Relaxed structures from a DFT study of these cases:
- MoCl5 adsorbed on a full inhibitor layer of HCOOH (bound by HCOOH → CHO2* + ½ H2; 5.6 per nm²) on bare TiN(100)
- the reaction [CHO2]* + MoCl5 → Cl* + [CHO2]MoCl4* at a full inhibitor layer of HCOOH (bound by HCOOH → CHO2* + ½ H2; 5.6 per nm²) on bare TiN(100)
- the reaction MoCl5 → MoCl4* + Cl* at a full inhibitor layer of HCOOH (bound by HCOOH → CHO2* + ½ H2; 5.6 per nm²) on bare TiN(100)
- MoCl5 adsorbed on a full inhibitor layer of HCOOH (bound by HCOOH → CHO2* + ½ H2; 5.6 per nm²), less one molecule per cell, on bare TiN(100)

They can include metastable forms and reference structures, such as a clean host or a free molecule. Learned potentials proposed many of the starting structures, and made any amorphous part.

A slab (C9Cl5H9MoN80O18Ti80, net moment 2.6 μB), relaxed in r2SCAN+rVV10 with the first 80 atoms held:
202
Lattice="13.3585 0 0 0 13.3585 0 0 0 27.5" pbc="T T F"
N 0 0 6
N 6.679 0 6
Ti 4.676 0.668 6
Ti 11.355 0.668 6
N 2.672 1.336 6
N 9.351 1.336 6
Ti 0.668 2.004 6
Ti 7.347 2.004 6
N 5.343 2.672 6
N 12.023 2.672 6
Ti 3.34 3.34 6
Ti 10.019 3.34 6
N 1.336 4.008 6
N 8.015 4.008 6
Ti 6.011 4.676 6
Ti 12.691 4.676 6
N 4.008 5.343 6
N 10.687 5.343 6
Ti 2.004 6.011 6
Ti 8.683 6.011 6
N 0 6.679 6
N 6.679 6.679 6
Ti 4.676 7.347 6
Ti 11.355 7.347 6
N 2.672 8.015 6
N 9.351 8.015 6
Ti 0.668 8.683 6
Ti 7.347 8.683 6
N 5.343 9.351 6
N 12.023 9.351 6
Ti 3.34 10.019 6
Ti 10.019 10.019 6
N 1.336 10.687 6
N 8.015 10.687 6
Ti 6.011 11.355 6
Ti 12.691 11.355 6
N 4.008 12.023 6
N 10.687 12.023 6
Ti 2.004 12.691 6
Ti 8.683 12.691 6
Ti 0 0 8.112
Ti 6.679 0 8.112
N 4.676 0.668 8.112
N 11.355 0.668 8.112
Ti 2.672 1.336 8.112
Ti 9.351 1.336 8.112
N 0.668 2.004 8.112
N 7.347 2.004 8.112
Ti 5.343 2.672 8.112
Ti 12.023 2.672 8.112
N 3.34 3.34 8.112
N 10.019 3.34 8.112
Ti 1.336 4.008 8.112
Ti 8.015 4.008 8.112
N 6.011 4.676 8.112
N 12.691 4.676 8.112
Ti 4.008 5.343 8.112
Ti 10.687 5.343 8.112
N 2.004 6.011 8.112
N 8.683 6.011 8.112
Ti 0 6.679 8.112
Ti 6.679 6.679 8.112
N 4.676 7.347 8.112
N 11.355 7.347 8.112
Ti 2.672 8.015 8.112
Ti 9.351 8.015 8.112
N 0.668 8.683 8.112
N 7.347 8.683 8.112
Ti 5.343 9.351 8.112
Ti 12.023 9.351 8.112
N 3.34 10.019 8.112
N 10.019 10.019 8.112
Ti 1.336 10.687 8.112
Ti 8.015 10.687 8.112
N 6.011 11.355 8.112
N 12.691 11.355 8.112
Ti 4.008 12.023 8.112
Ti 10.687 12.023 8.112
N 2.004 12.691 8.112
N 8.683 12.691 8.112
Ti 4.666 0.667 10.216
Ti 11.36 0.669 10.235
Ti 0.666 2.005 10.23
Ti 7.356 2.005 10.217
Ti 3.347 3.343 10.218
Ti 10.028 3.339 10.224
Ti 6.022 4.671 10.217
Ti 12.694 4.675 10.236
Ti 2.007 6.007 10.223
Ti 8.687 6.015 10.223
Ti 11.36 7.343 10.229
Ti 4.674 7.352 10.221
Ti 0.663 8.688 10.229
Ti 7.349 8.679 10.221
Ti 3.336 10.015 10.223
Ti 10.016 10.022 10.223
Ti 6.001 11.359 10.218
Ti 12.687 11.353 10.233
Ti 1.993 12.694 10.227
Ti 8.675 12.687 10.217
N 6.673 0.003 10.251
N 13.355 0 10.262
N 2.669 1.339 10.256
N 9.355 1.333 10.254
N 5.349 2.668 10.252
N 12.026 2.672 10.262
N 1.339 4.006 10.26
N 8.023 4.008 10.255
N 4.015 5.345 10.254
N 10.69 5.343 10.262
N 0.004 6.679 10.262
N 6.68 6.678 10.255
N 2.668 8.013 10.258
N 9.354 8.017 10.259
N 5.343 9.352 10.255
N 12.019 9.351 10.262
N 1.333 10.688 10.262
N 8.007 10.685 10.253
N 3.999 12.022 10.254
N 10.684 12.025 10.258
N 4.647 0.66 12.283
N 11.361 0.669 12.3
N 0.665 2.004 12.285
N 7.375 2.012 12.281
N 10.028 3.319 12.28
N 3.384 3.352 12.267
N 6.038 4.649 12.284
N 12.703 4.687 12.345
N 2.027 5.987 12.283
N 8.669 6.037 12.284
N 11.367 7.323 12.296
N 4.667 7.368 12.292
N 0.655 8.707 12.294
N 7.356 8.663 12.292
N 3.353 9.992 12.283
N 9.996 10.042 12.281
N 12.679 11.345 12.342
N 5.986 11.381 12.284
N 1.996 12.711 12.287
N 8.638 12.678 12.262
Ti 6.658 0.004 12.362
Ti 2.668 1.346 12.38
Ti 9.358 1.325 12.368
Ti 5.364 2.668 12.364
Ti 12.031 2.675 12.384
Ti 1.355 4.008 12.385
Ti 8.032 4 12.377
Ti 4.033 5.34 12.366
Ti 10.685 5.351 12.385
Ti 0.005 6.668 12.385
Ti 6.684 6.678 12.367
Ti 2.673 8.008 12.375
Ti 9.35 8.025 12.378
Ti 5.34 9.352 12.368
Ti 12.018 9.36 12.387
Ti 1.334 10.681 12.382
Ti 7.99 10.691 12.364
Ti 3.988 12.029 12.374
Ti 10.671 12.021 12.373
Ti 13.348 13.357 12.382
O 6.486 0.311 14.372
O 9.373 0.928 14.361
O 2.63 1.728 14.362
O 5.552 2.358 14.373
O 1.671 3.759 14.364
O 8.35 4.143 14.375
O 10.293 5.269 14.368
O 4.369 5.47 14.377
O 6.368 6.506 14.379
O 0.344 6.833 14.381
O 2.364 7.823 14.38
O 9.659 8.22 14.382
O 11.678 9.209 14.378
O 5.659 9.524 14.38
O 7.656 10.563 14.375
O 1.726 10.756 14.368
O 3.679 11.87 14.38
O 10.329 12.25 14.364
Cl 12.027 2.85 14.805
Cl 0.057 13.23 14.821
C 6.031 1.34 14.94
C 2.241 2.787 14.929
C 9.334 4.694 14.945
C 5.375 5.975 14.943
C 1.355 7.322 14.948
C 10.662 8.733 14.949
C 6.654 10.052 14.943
C 2.7 11.307 14.943
C 9.726 13.209 14.916
H 6.056 1.349 16.037
H 2.409 2.865 16.006
H 9.356 4.662 16.04
H 5.386 5.95 16.04
H 1.359 7.311 16.044
H 10.649 8.773 16.045
H 6.647 10.073 16.04
H 2.696 11.299 16.04
H 9.503 13.105 15.987
Mo 12.086 1.069 16.54
Cl 10.272 2.102 17.56
Cl 0.509 1.957 17.652
Cl 11.809 12.426 17.676

A slab (C9Cl5H9MoN80O18Ti80, net moment 1.2 μB), relaxed in r2SCAN+rVV10 with the first 80 atoms held:
202
Lattice="13.3585 0 0 0 13.3585 0 0 0 27.5" pbc="T T F"
N 0 0 6
N 6.679 0 6
Ti 4.676 0.668 6
Ti 11.355 0.668 6
N 2.672 1.336 6
N 9.351 1.336 6
Ti 0.668 2.004 6
Ti 7.347 2.004 6
N 5.343 2.672 6
N 12.023 2.672 6
Ti 3.34 3.34 6
Ti 10.019 3.34 6
N 1.336 4.008 6
N 8.015 4.008 6
Ti 6.011 4.676 6
Ti 12.691 4.676 6
N 4.008 5.343 6
N 10.687 5.343 6
Ti 2.004 6.011 6
Ti 8.683 6.011 6
N 0 6.679 6
N 6.679 6.679 6
Ti 4.676 7.347 6
Ti 11.355 7.347 6
N 2.672 8.015 6
N 9.351 8.015 6
Ti 0.668 8.683 6
Ti 7.347 8.683 6
N 5.343 9.351 6
N 12.023 9.351 6
Ti 3.34 10.019 6
Ti 10.019 10.019 6
N 1.336 10.687 6
N 8.015 10.687 6
Ti 6.011 11.355 6
Ti 12.691 11.355 6
N 4.008 12.023 6
N 10.687 12.023 6
Ti 2.004 12.691 6
Ti 8.683 12.691 6
Ti 0 0 8.112
Ti 6.679 0 8.112
N 4.676 0.668 8.112
N 11.355 0.668 8.112
Ti 2.672 1.336 8.112
Ti 9.351 1.336 8.112
N 0.668 2.004 8.112
N 7.347 2.004 8.112
Ti 5.343 2.672 8.112
Ti 12.023 2.672 8.112
N 3.34 3.34 8.112
N 10.019 3.34 8.112
Ti 1.336 4.008 8.112
Ti 8.015 4.008 8.112
N 6.011 4.676 8.112
N 12.691 4.676 8.112
Ti 4.008 5.343 8.112
Ti 10.687 5.343 8.112
N 2.004 6.011 8.112
N 8.683 6.011 8.112
Ti 0 6.679 8.112
Ti 6.679 6.679 8.112
N 4.676 7.347 8.112
N 11.355 7.347 8.112
Ti 2.672 8.015 8.112
Ti 9.351 8.015 8.112
N 0.668 8.683 8.112
N 7.347 8.683 8.112
Ti 5.343 9.351 8.112
Ti 12.023 9.351 8.112
N 3.34 10.019 8.112
N 10.019 10.019 8.112
Ti 1.336 10.687 8.112
Ti 8.015 10.687 8.112
N 6.011 11.355 8.112
N 12.691 11.355 8.112
Ti 4.008 12.023 8.112
Ti 10.687 12.023 8.112
N 2.004 12.691 8.112
N 8.683 12.691 8.112
Ti 4.666 0.666 10.21
Ti 11.357 0.665 10.227
N 2.674 1.337 10.25
Ti 0.674 1.997 10.226
Ti 7.357 2.003 10.216
N 12.026 2.674 10.248
Ti 3.335 3.341 10.226
Ti 10.023 3.34 10.221
Ti 6.018 4.672 10.219
Ti 12.703 4.678 10.236
Ti 2.007 6.004 10.23
Ti 8.684 6.017 10.221
Ti 11.36 7.345 10.23
Ti 4.671 7.351 10.223
Ti 0.663 8.686 10.231
Ti 7.348 8.678 10.222
Ti 3.335 10.012 10.223
Ti 10.016 10.027 10.226
Ti 6.006 11.357 10.216
Ti 12.689 11.357 10.237
Ti 1.997 12.694 10.216
Ti 8.679 12.688 10.22
N 6.675 0.002 10.255
N 9.354 1.333 10.254
N 5.347 2.669 10.254
N 1.337 4.004 10.273
N 8.02 4.009 10.252
N 4.012 5.342 10.259
N 10.69 5.344 10.261
N 0.004 6.68 10.264
N 6.677 6.678 10.255
N 2.667 8.012 10.262
N 9.354 8.019 10.258
N 5.343 9.351 10.255
N 12.019 9.353 10.264
N 1.332 10.688 10.265
N 8.009 10.686 10.255
N 4.002 12.017 10.252
N 10.685 12.024 10.261
N 13.355 13.357 10.259
N 4.66 0.65 12.259
N 11.363 0.673 12.278
N 0.656 1.994 12.252
N 7.379 2.01 12.284
Ti 12.012 2.69 12.335
N 10.024 3.325 12.281
N 3.368 3.361 12.283
N 6.032 4.648 12.284
N 12.702 4.687 12.34
N 2.022 5.976 12.293
N 8.666 6.039 12.28
N 11.366 7.326 12.296
N 4.664 7.366 12.293
N 0.655 8.71 12.297
N 7.355 8.662 12.293
N 3.351 9.99 12.29
N 9.997 10.048 12.288
N 5.988 11.379 12.283
N 2 12.704 12.257
N 8.643 12.68 12.28
Ti 0 0.018 12.403
Ti 6.664 0.004 12.372
Ti 9.349 1.321 12.377
Ti 5.37 2.676 12.362
Ti 1.342 3.981 12.435
Ti 8.039 4.001 12.37
Ti 4.019 5.34 12.374
Ti 10.682 5.361 12.379
Ti 0.006 6.664 12.389
Ti 6.68 6.674 12.368
Ti 2.672 8.017 12.382
Ti 9.347 8.025 12.375
Ti 5.343 9.348 12.369
Ti 12.016 9.358 12.387
Ti 1.329 10.685 12.391
Ti 7.994 10.693 12.369
N 12.684 11.356 12.358
Ti 3.998 12.013 12.369
Ti 10.678 12.027 12.389
Ti 2.697 1.318 12.467
O 2.762 1.625 14.274
O 6.465 0.314 14.373
O 9.464 0.979 14.367
O 5.552 2.369 14.364
O 1.451 3.516 14.41
O 8.332 4.176 14.377
O 10.275 5.306 14.369
O 4.354 5.477 14.379
O 6.357 6.505 14.382
O 0.34 6.829 14.38
O 2.355 7.826 14.382
O 9.655 8.208 14.38
O 11.678 9.193 14.384
O 5.659 9.523 14.379
O 7.66 10.554 14.378
O 1.694 10.827 14.369
O 3.667 11.901 14.366
O 10.459 12.326 14.377
Cl 0.126 0.132 14.79
Cl 11.88 2.866 14.767
C 5.988 1.336 14.938
C 9.297 4.76 14.942
C 5.36 5.982 14.946
C 10.667 8.701 14.949
C 6.657 10.045 14.944
C 2.658 11.404 14.94
C 9.988 13.347 14.947
C 2.366 2.685 14.988
C 1.351 7.315 14.952
H 3.159 3.18 15.552
H 10.045 0.023 16.041
H 5.951 1.325 16.034
H 9.285 4.793 16.038
H 5.365 5.963 16.044
H 1.358 7.288 16.047
H 10.666 8.704 16.046
H 6.65 10.059 16.041
H 2.618 11.483 16.032
Mo 0.525 2.438 16.052
Cl 0.651 4.439 17.131
Cl 2.071 1.168 17.312
Cl 12.361 1.547 17.642

A slab (C9Cl5H9MoN80O18Ti80, net moment 2.6 μB), relaxed in r2SCAN+rVV10 with the first 80 atoms held:
202
Lattice="13.3585 0 0 0 13.3585 0 0 0 27.5" pbc="T T F"
N 0 0 6
N 6.679 0 6
Ti 4.676 0.668 6
Ti 11.355 0.668 6
N 2.672 1.336 6
N 9.351 1.336 6
Ti 0.668 2.004 6
Ti 7.347 2.004 6
N 5.343 2.672 6
N 12.023 2.672 6
Ti 3.34 3.34 6
Ti 10.019 3.34 6
N 1.336 4.008 6
N 8.015 4.008 6
Ti 6.011 4.676 6
Ti 12.691 4.676 6
N 4.008 5.343 6
N 10.687 5.343 6
Ti 2.004 6.011 6
Ti 8.683 6.011 6
N 0 6.679 6
N 6.679 6.679 6
Ti 4.676 7.347 6
Ti 11.355 7.347 6
N 2.672 8.015 6
N 9.351 8.015 6
Ti 0.668 8.683 6
Ti 7.347 8.683 6
N 5.343 9.351 6
N 12.023 9.351 6
Ti 3.34 10.019 6
Ti 10.019 10.019 6
N 1.336 10.687 6
N 8.015 10.687 6
Ti 6.011 11.355 6
Ti 12.691 11.355 6
N 4.008 12.023 6
N 10.687 12.023 6
Ti 2.004 12.691 6
Ti 8.683 12.691 6
Ti 0 0 8.112
Ti 6.679 0 8.112
N 4.676 0.668 8.112
N 11.355 0.668 8.112
Ti 2.672 1.336 8.112
Ti 9.351 1.336 8.112
N 0.668 2.004 8.112
N 7.347 2.004 8.112
Ti 5.343 2.672 8.112
Ti 12.023 2.672 8.112
N 3.34 3.34 8.112
N 10.019 3.34 8.112
Ti 1.336 4.008 8.112
Ti 8.015 4.008 8.112
N 6.011 4.676 8.112
N 12.691 4.676 8.112
Ti 4.008 5.343 8.112
Ti 10.687 5.343 8.112
N 2.004 6.011 8.112
N 8.683 6.011 8.112
Ti 0 6.679 8.112
Ti 6.679 6.679 8.112
N 4.676 7.347 8.112
N 11.355 7.347 8.112
Ti 2.672 8.015 8.112
Ti 9.351 8.015 8.112
N 0.668 8.683 8.112
N 7.347 8.683 8.112
Ti 5.343 9.351 8.112
Ti 12.023 9.351 8.112
N 3.34 10.019 8.112
N 10.019 10.019 8.112
Ti 1.336 10.687 8.112
Ti 8.015 10.687 8.112
N 6.011 11.355 8.112
N 12.691 11.355 8.112
Ti 4.008 12.023 8.112
Ti 10.687 12.023 8.112
N 2.004 12.691 8.112
N 8.683 12.691 8.112
Ti 4.667 0.667 10.215
Ti 11.357 0.667 10.23
Ti 0.662 2.003 10.236
Ti 7.356 2.005 10.216
Ti 3.348 3.343 10.217
Ti 10.03 3.337 10.227
Ti 6.021 4.671 10.218
Ti 12.695 4.677 10.233
Ti 2.007 6.008 10.223
Ti 8.686 6.015 10.223
Ti 11.36 7.343 10.229
Ti 4.674 7.352 10.221
Ti 0.663 8.688 10.229
Ti 7.349 8.679 10.222
Ti 3.336 10.015 10.224
Ti 10.016 10.023 10.223
Ti 6.001 11.358 10.217
Ti 12.687 11.355 10.237
Ti 1.995 12.691 10.224
Ti 8.677 12.687 10.218
N 6.674 0.003 10.251
N 13.355 -0.001 10.261
N 2.668 1.339 10.253
N 9.354 1.333 10.256
N 5.35 2.668 10.252
N 12.026 2.673 10.264
N 1.339 4.006 10.259
N 8.024 4.008 10.254
N 4.015 5.345 10.253
N 10.69 5.342 10.261
N 0.004 6.68 10.262
N 6.679 6.678 10.255
N 2.668 8.013 10.259
N 9.354 8.017 10.258
N 5.343 9.352 10.255
N 12.019 9.351 10.262
N 1.333 10.687 10.262
N 8.007 10.685 10.254
N 4 12.022 10.254
N 10.684 12.024 10.26
N 4.648 0.659 12.279
N 11.358 0.667 12.285
N 0.661 2.004 12.3
N 7.376 2.012 12.283
N 10.026 3.32 12.285
N 3.386 3.352 12.262
N 6.037 4.648 12.285
N 12.703 4.686 12.342
N 2.027 5.987 12.282
N 8.669 6.038 12.282
N 11.368 7.323 12.294
N 4.666 7.367 12.291
N 0.656 8.707 12.296
N 7.356 8.663 12.293
N 3.354 9.993 12.285
N 9.996 10.044 12.284
N 12.679 11.344 12.348
N 5.986 11.381 12.282
N 1.996 12.711 12.279
N 8.639 12.677 12.266
Ti 6.659 0.003 12.362
Ti 2.666 1.345 12.365
Ti 9.355 1.325 12.38
Ti 5.364 2.667 12.364
Ti 12.034 2.674 12.39
Ti 1.352 4.008 12.376
Ti 8.034 4.001 12.375
Ti 4.033 5.339 12.364
Ti 10.688 5.35 12.382
Ti 0.005 6.67 12.387
Ti 6.683 6.678 12.368
Ti 2.672 8.005 12.378
Ti 9.349 8.023 12.375
Ti 5.339 9.352 12.368
Ti 12.018 9.362 12.386
Ti 1.339 10.679 12.386
Ti 7.99 10.691 12.366
Ti 3.991 12.03 12.377
Ti 10.667 12.022 12.385
Ti 13.35 13.356 12.38
O 6.466 0.299 14.37
O 9.389 0.943 14.361
O 2.652 1.735 14.357
O 5.533 2.347 14.375
O 1.698 3.772 14.364
O 8.343 4.165 14.377
O 10.293 5.282 14.364
O 4.365 5.471 14.375
O 6.361 6.512 14.379
O 0.344 6.823 14.378
O 2.363 7.812 14.381
O 9.659 8.207 14.379
O 11.681 9.194 14.381
O 5.653 9.532 14.379
O 7.653 10.567 14.377
O 1.73 10.767 14.372
O 3.675 11.891 14.374
O 10.358 12.275 14.365
Cl 11.936 2.799 14.819
Cl 0.013 13.199 14.808
C 5.979 1.313 14.94
C 2.301 2.812 14.915
C 9.32 4.732 14.94
C 5.364 5.987 14.942
C 1.36 7.3 14.949
C 10.67 8.703 14.947
C 6.644 10.068 14.943
C 2.689 11.345 14.946
C 9.783 13.246 14.929
H 5.938 1.29 16.036
H 2.525 2.913 15.985
H 9.321 4.747 16.036
H 5.367 5.976 16.04
H 1.371 7.265 16.045
H 10.67 8.708 16.044
H 6.626 10.106 16.039
H 2.666 11.385 16.041
H 9.617 13.168 16.006
Mo 13.292 1.606 16.542
Cl 1.689 0.538 17.629
Cl 0.271 3.632 17.61
Cl 11.495 0.752 17.653

A slab (C9H9N80O18Ti80), relaxed in r2SCAN+rVV10 with the first 80 atoms held:
196
Lattice="13.3585 0 0 0 13.3585 0 0 0 25" pbc="T T F"
N 0 0 6
N 6.679 0 6
Ti 4.676 0.668 6
Ti 11.355 0.668 6
N 2.672 1.336 6
N 9.351 1.336 6
Ti 0.668 2.004 6
Ti 7.347 2.004 6
N 5.343 2.672 6
N 12.023 2.672 6
Ti 3.34 3.34 6
Ti 10.019 3.34 6
N 1.336 4.008 6
N 8.015 4.008 6
Ti 6.011 4.676 6
Ti 12.691 4.676 6
N 4.008 5.343 6
N 10.687 5.343 6
Ti 2.004 6.011 6
Ti 8.683 6.011 6
N 0 6.679 6
N 6.679 6.679 6
Ti 4.676 7.347 6
Ti 11.355 7.347 6
N 2.672 8.015 6
N 9.351 8.015 6
Ti 0.668 8.683 6
Ti 7.347 8.683 6
N 5.343 9.351 6
N 12.023 9.351 6
Ti 3.34 10.019 6
Ti 10.019 10.019 6
N 1.336 10.687 6
N 8.015 10.687 6
Ti 6.011 11.355 6
Ti 12.691 11.355 6
N 4.008 12.023 6
N 10.687 12.023 6
Ti 2.004 12.691 6
Ti 8.683 12.691 6
Ti 0 0 8.112
Ti 6.679 0 8.112
N 4.676 0.668 8.112
N 11.355 0.668 8.112
Ti 2.672 1.336 8.112
Ti 9.351 1.336 8.112
N 0.668 2.004 8.112
N 7.347 2.004 8.112
Ti 5.343 2.672 8.112
Ti 12.023 2.672 8.112
N 3.34 3.34 8.112
N 10.019 3.34 8.112
Ti 1.336 4.008 8.112
Ti 8.015 4.008 8.112
N 6.011 4.676 8.112
N 12.691 4.676 8.112
Ti 4.008 5.343 8.112
Ti 10.687 5.343 8.112
N 2.004 6.011 8.112
N 8.683 6.011 8.112
Ti 0 6.679 8.112
Ti 6.679 6.679 8.112
N 4.676 7.347 8.112
N 11.355 7.347 8.112
Ti 2.672 8.015 8.112
Ti 9.351 8.015 8.112
N 0.668 8.683 8.112
N 7.347 8.683 8.112
Ti 5.343 9.351 8.112
Ti 12.023 9.351 8.112
N 3.34 10.019 8.112
N 10.019 10.019 8.112
Ti 1.336 10.687 8.112
Ti 8.015 10.687 8.112
N 6.011 11.355 8.112
N 12.691 11.355 8.112
Ti 4.008 12.023 8.112
Ti 10.687 12.023 8.112
N 2.004 12.691 8.112
N 8.683 12.691 8.112
N 13.356 -0.001 10.229
Ti 4.666 0.671 10.224
Ti 11.329 0.653 10.209
N 2.675 1.339 10.248
N 9.348 1.333 10.249
Ti 0.694 2.019 10.209
Ti 7.357 2.001 10.224
N 12.025 2.673 10.229
Ti 3.349 3.345 10.227
Ti 10.005 3.345 10.213
Ti 6.023 4.671 10.225
Ti 12.699 4.698 10.232
Ti 2.009 6.003 10.231
Ti 8.688 6.017 10.23
Ti 11.359 7.348 10.236
Ti 4.674 7.352 10.228
Ti 0.664 8.682 10.236
Ti 7.349 8.679 10.228
Ti 3.335 10.014 10.23
Ti 10.014 10.027 10.231
Ti 12.682 11.332 10.233
Ti 6 11.36 10.225
Ti 2.017 12.686 10.213
Ti 8.674 12.685 10.227
N 6.673 0.003 10.256
N 5.349 2.669 10.256
N 1.34 4.011 10.255
N 8.017 4.009 10.253
N 4.016 5.345 10.258
N 10.691 5.344 10.259
N 0.005 6.683 10.265
N 6.68 6.678 10.258
N 2.668 8.013 10.261
N 9.354 8.018 10.261
N 12.018 9.347 10.265
N 5.343 9.352 10.258
N 1.332 10.686 10.259
N 8.007 10.686 10.258
N 4.005 12.021 10.253
N 10.682 12.019 10.255
Ti 12.03 2.675 12.203
Ti 13.351 13.355 12.203
N 4.646 0.661 12.294
N 11.382 0.681 12.294
N 0.64 1.991 12.294
N 7.377 2.01 12.294
N 3.371 3.345 12.3
N 10.043 3.31 12.287
N 6.035 4.649 12.292
N 2.025 5.984 12.296
N 8.679 6.031 12.304
N 11.369 7.32 12.303
N 4.666 7.368 12.3
N 0.654 8.71 12.303
N 7.357 8.662 12.3
N 3.344 9.999 12.304
N 9.998 10.046 12.296
N 5.988 11.381 12.292
N 1.98 12.72 12.287
N 8.652 12.685 12.3
Ti 6.664 0.008 12.366
Ti 2.657 1.349 12.357
Ti 9.365 1.323 12.357
Ti 5.359 2.664 12.366
Ti 1.344 3.996 12.37
Ti 8.038 4 12.364
N 12.696 4.662 12.37
Ti 4.027 5.338 12.368
Ti 10.694 5.333 12.375
Ti 0.005 6.666 12.384
Ti 6.682 6.676 12.37
Ti 2.669 8.014 12.374
Ti 9.354 8.016 12.374
Ti 5.341 9.354 12.37
Ti 12.017 9.364 12.384
Ti 1.329 10.697 12.375
Ti 7.996 10.693 12.368
N 12.686 11.369 12.371
Ti 3.985 12.03 12.364
Ti 10.678 12.034 12.37
O 6.5 0.319 14.394
O 9.528 1.03 14.401
O 2.495 1.642 14.401
O 5.523 2.353 14.394
O 1.524 3.679 14.407
O 8.342 4.147 14.393
O 10.37 5.135 14.404
O 4.354 5.478 14.393
O 6.361 6.506 14.393
O 0.344 6.833 14.401
O 2.356 7.853 14.395
O 9.667 8.178 14.395
O 11.679 9.197 14.401
O 5.662 9.524 14.393
O 7.669 10.552 14.393
O 1.653 10.895 14.404
O 3.681 11.883 14.393
O 10.499 12.351 14.407
C 6.011 1.336 14.952
C 2.045 2.678 14.961
C 9.348 4.65 14.957
C 5.361 5.986 14.951
C 1.35 7.344 14.957
C 10.673 8.686 14.957
C 6.662 10.044 14.951
C 2.675 11.38 14.957
C 9.978 13.353 14.961
H 6.01 1.335 16.051
H 2.107 2.705 16.058
H 9.335 4.665 16.056
H 5.367 5.975 16.05
H 1.351 7.346 16.056
H 10.671 8.684 16.056
H 6.656 10.056 16.05
H 2.688 11.365 16.056
H 9.916 13.325 16.058
